Relaxed crystal structures

Ba3NbAs3O (Pnma), relaxed in HSE06:
{"group": "Pnma", "cell": {"a": 6.767, "b": 11.153, "c": 13.58}, "sites": [["Ba", "4c", 0.2281, 0.25, 0.1281], ["Ba", "8d", 0.2434, 0.5459, 0.3694], ["Nb", "4c", 0.1598, 0.25, 0.5451], ["As", "4c", 0.2277, 0.25, 0.367], ["As", "8d", 0.2375, 0.5566, 0.1172], ["O", "4c", 0.3859, 0.25, 0.9475]]}
